Relaxed crystal structures

Hf6Zn6N (Fd-3m), relaxed in r2SCAN:
{"group": "Fd-3m", "origin": 2, "cell": {"a": 11.902}, "sites": [["Hf", "48f", 0.4347, 0.125, 0.125], ["Zn", "16c", 0, 0, 0], ["Zn", "32e", 0.2065, 0.2065, 0.2065], ["N", "8b", 0.375, 0.375, 0.375]]}

Ta2Zn2N (P-3m1), relaxed in r2SCAN:
{"group": "P-3m1", "cell": {"a": 2.949, "c": 9.216}, "sites": [["N", "1a", 0, 0, 0], ["Ta", "2d", "1/3", "2/3", 0.1492], ["Zn", "2d", "2/3", "1/3", 0.3915]]}

Ti3Zn2N2 (P-3m1), relaxed in r2SCAN:
{"group": "P-3m1", "cell": {"a": 2.958, "c": 11.301}, "sites": [["Ti", "1a", 0, 0, 0], ["N", "2d", "1/3", "2/3", 0.1101], ["Ti", "2d", "2/3", "1/3", 0.213], ["Zn", "2d", "1/3", "2/3", 0.4087]]}

Ti9Zn8N6 (P-3), no spin, relaxed in r2SCAN:
{"group": "P-3", "cell": {"a": 5.259, "c": 11.611}, "sites": [["Ti", "1a", 0, 0, 0], ["Ti", "2d", "1/3", "2/3", -0.0026], ["N", "6g", 0.3342, 0.003, 0.1071], ["Ti", "6g", 0.6577, -0.012, 0.2005], ["Zn", "2d", "1/3", "2/3", 0.3881], ["Zn", "6g", 0.7966, 0.6658, 0.4057]]}

Zn8Hf12N9 (P-3), relaxed in r2SCAN:
{"group": "P-3", "cell": {"a": 5.494, "c": 15.2}, "sites": [["N", "1a", 0, 0, 0], ["N", "2d", "1/3", "2/3", -0.0003], ["Hf", "6g", 0.3343, -0.0023, 0.0897], ["N", "6g", 0.6631, -0.0023, 0.1714], ["Hf", "2c", 0, 0, 0.2533], ["Hf", "2d", "1/3", "2/3", 0.2687], ["Hf", "2d", "2/3", "1/3", 0.2547], ["Zn", "2d", "1/3", "2/3", 0.4565], ["Zn", "6g", 0.8251, 0.6725, 0.4069]]}

Zn8Hf12N9 (P3), no spin, relaxed in r2SCAN:
{"group": "P3", "cell": {"a": 5.536, "c": 14.877}, "sites": [["Hf", "3d", 0.6669, 0.0086, 0.74], ["N", "1a", 0, 0, 0.8263], ["N", "1b", "1/3", "2/3", 0.8262], ["N", "1c", "2/3", "1/3", 0.8289], ["Hf", "3d", 0.3332, -0.0002, 0.9108], ["N", "3d", 0.6666, 0.0001, 0.0017], ["Hf", "1a", 0, 0, 0.0928], ["Hf", "1b", "1/3", "2/3", 0.0926], ["Hf", "1c", "2/3", "1/3", 0.0932], ["N", "3d", 0.3333, 0.0032, 0.176], ["Hf", "3d", 0.6584, -0.0094, 0.2636], ["Zn", "1b", "1/3", "2/3", 0.4212], ["Zn", "3d", 0.7803, 0.665, 0.4249], ["Zn", "1c", "2/3", "1/3", 0.5812], ["Zn", "3d", 0.1137, 0.334, 0.5796]]}

Zn8Ti12N9 (P-3), relaxed in r2SCAN:
{"group": "P-3", "cell": {"a": 5.174, "c": 14.595}, "sites": [["N", "1a", 0, 0, 0], ["N", "2d", "1/3", "2/3", 0.0001], ["Ti", "6g", 0.3338, -0.0039, 0.086], ["N", "6g", 0.6637, -0.0028, 0.1687], ["Ti", "2c", 0, 0, 0.2422], ["Ti", "2d", "1/3", "2/3", 0.2584], ["Ti", "2d", "2/3", "1/3", 0.2416], ["Zn", "2d", "1/3", "2/3", 0.4543], ["Zn", "6g", 0.8246, 0.6692, 0.3962]]}

Ti9Zn6Sn2N6 (P-1), relaxed in r2SCAN:
{"group": "P-1", "cell": {"a": 5.212, "b": 5.206, "c": 13.352, "alpha": 93.71, "beta": 82.81, "gamma": 120.05}, "sites": [["Ti", "1a", 0, 0, 0], ["Ti", "2i", 0.3391, 0.6647, -0.0002], ["N", "2i", 0.3043, 0.0051, 0.0941], ["N", "2i", 0.9742, 0.3337, 0.094], ["N", "2i", 0.6323, 0.6639, 0.0941], ["Ti", "2i", 0.6107, 0.0011, 0.1747], ["Ti", "2i", 0.9451, 0.6682, 0.171], ["Ti", "2i", 0.2731, 0.3354, 0.1894], ["Zn", "2i", 0.6735, 0.3355, 0.3389], ["Zn", "2i", 0.2266, 0.7853, 0.3384], ["Zn", "2i", 0.7779, 0.8888, 0.3384], ["Sn", "2i", 0.1801, 0.3351, 0.4658]]}

Zn8Ti6V6N9 (P-3), relaxed in r2SCAN:
{"group": "P-3", "cell": {"a": 5.112, "c": 14.306}, "sites": [["N", "1a", 0, 0, 0], ["N", "2d", "1/3", "2/3", -0.0006], ["Ti", "6g", 0.333, -0.0035, 0.089], ["N", "6g", 0.6622, -0.0052, 0.1732], ["V", "2c", 0, 0, 0.2428], ["V", "2d", "1/3", "2/3", 0.2574], ["V", "2d", "2/3", "1/3", 0.2404], ["Zn", "2d", "1/3", "2/3", 0.4534], ["Zn", "6g", 0.8236, 0.668, 0.3953]]}

Zn8Sc6Ti6N9 (P-3), relaxed in r2SCAN:
{"group": "P-3", "cell": {"a": 5.35, "c": 14.646}, "sites": [["N", "1a", 0, 0, 0], ["N", "2d", "1/3", "2/3", 0.0011], ["Sc", "6g", 0.3329, -0.002, 0.088], ["N", "6g", 0.6687, 0.0022, 0.183], ["Ti", "2c", 0, 0, 0.2517], ["Ti", "2d", "1/3", "2/3", 0.2677], ["Ti", "2d", "2/3", "1/3", 0.252], ["Zn", "2d", "1/3", "2/3", 0.4521], ["Zn", "6g", 0.8187, 0.6719, 0.4053]]}

Zn8Ti12N9 (P-1), relaxed in r2SCAN:
{"group": "P-1", "cell": {"a": 5.174, "b": 5.178, "c": 29.392, "alpha": 91.77, "beta": 89.82, "gamma": 120.03}, "sites": [["N", "2i", 0.3307, 0.6655, 0], ["Ti", "2i", 0.3534, 0.0109, 0.0422], ["Ti", "2i", 0.0042, 0.3598, 0.0436], ["Ti", "2i", 0.6543, 0.6614, 0.0422], ["N", "2i", 0.6767, 0.0204, 0.0832], ["N", "2i", 0.0079, 0.686, 0.0832], ["N", "2i", 0.339, 0.3515, 0.0832], ["Ti", "2i", 0.0119, 0.0119, 0.1227], ["Ti", "2i", 0.3623, 0.7105, 0.1241], ["Ti", "2i", 0.6615, 0.3602, 0.1241], ["N", "2i", 0.3482, 0.0378, 0.1663], ["N", "2i", 0.6834, 0.7061, 0.1663], ["Ti", "2i", 0.6681, 0.0332, 0.209], ["Ti", "2i", 0.0235, 0.7341, 0.2089], ["Ti", "2i", 0.368, 0.3766, 0.2091], ["N", "2i", 0.0263, 0.057, 0.2497], ["N", "2i", 0.3573, 0.7271, 0.2498], ["N", "2i", 0.6869, 0.3872, 0.2499], ["Ti", "2i", 0.3597, 0.0668, 0.297], ["Ti", "2i", 0.0271, 0.3974, 0.2845], ["Ti", "2i", 0.6932, 0.7323, 0.2864], ["Zn", "2i", 0.8523, 0.0834, 0.3623], ["Zn", "2i", 0.3691, 0.5722, 0.3624], ["Zn", "2i", 0.8846, 0.5978, 0.3614], ["Zn", "2i", 0.3681, 0.0953, 0.394], ["Zn", "2i", 0.6227, 0.8552, 0.4445], ["Zn", "2i", 0.115, 0.866, 0.4726], ["Zn", "2i", 0.6201, 0.3701, 0.473], ["Zn", "2i", 0.1053, 0.3712, 0.4413]]}

Zn8Ti12N9 (P-3), relaxed in r2SCAN:
{"group": "P-3", "cell": {"a": 5.16, "c": 29.9}, "sites": [["Ti", "1a", 0, 0, 0], ["Ti", "2d", "1/3", "2/3", -0.0007], ["N", "6g", 0.3331, -0.0002, 0.0412], ["Ti", "6g", 0.6644, -0.0032, 0.0817], ["N", "2c", 0, 0, 0.1229], ["N", "2d", "1/3", "2/3", 0.1231], ["N", "2d", "2/3", "1/3", 0.1229], ["Ti", "6g", 0.3328, -0.0048, 0.1648], ["N", "6g", 0.6631, -0.0035, 0.2057], ["Ti", "2c", 0, 0, 0.2411], ["Ti", "2d", "1/3", "2/3", 0.2484], ["Ti", "2d", "2/3", "1/3", 0.2416], ["Zn", "6g", 0.7755, 0.666, 0.3166], ["Zn", "2d", "1/3", "2/3", 0.3616], ["Ti", "2c", 0, 0, 0.3987], ["Zn", "6g", 0.4997, 0.0039, 0.4312], ["Ti", "1b", 0, 0, 0.5], ["Zn", "2d", "1/3", "2/3", 0.5002]]}
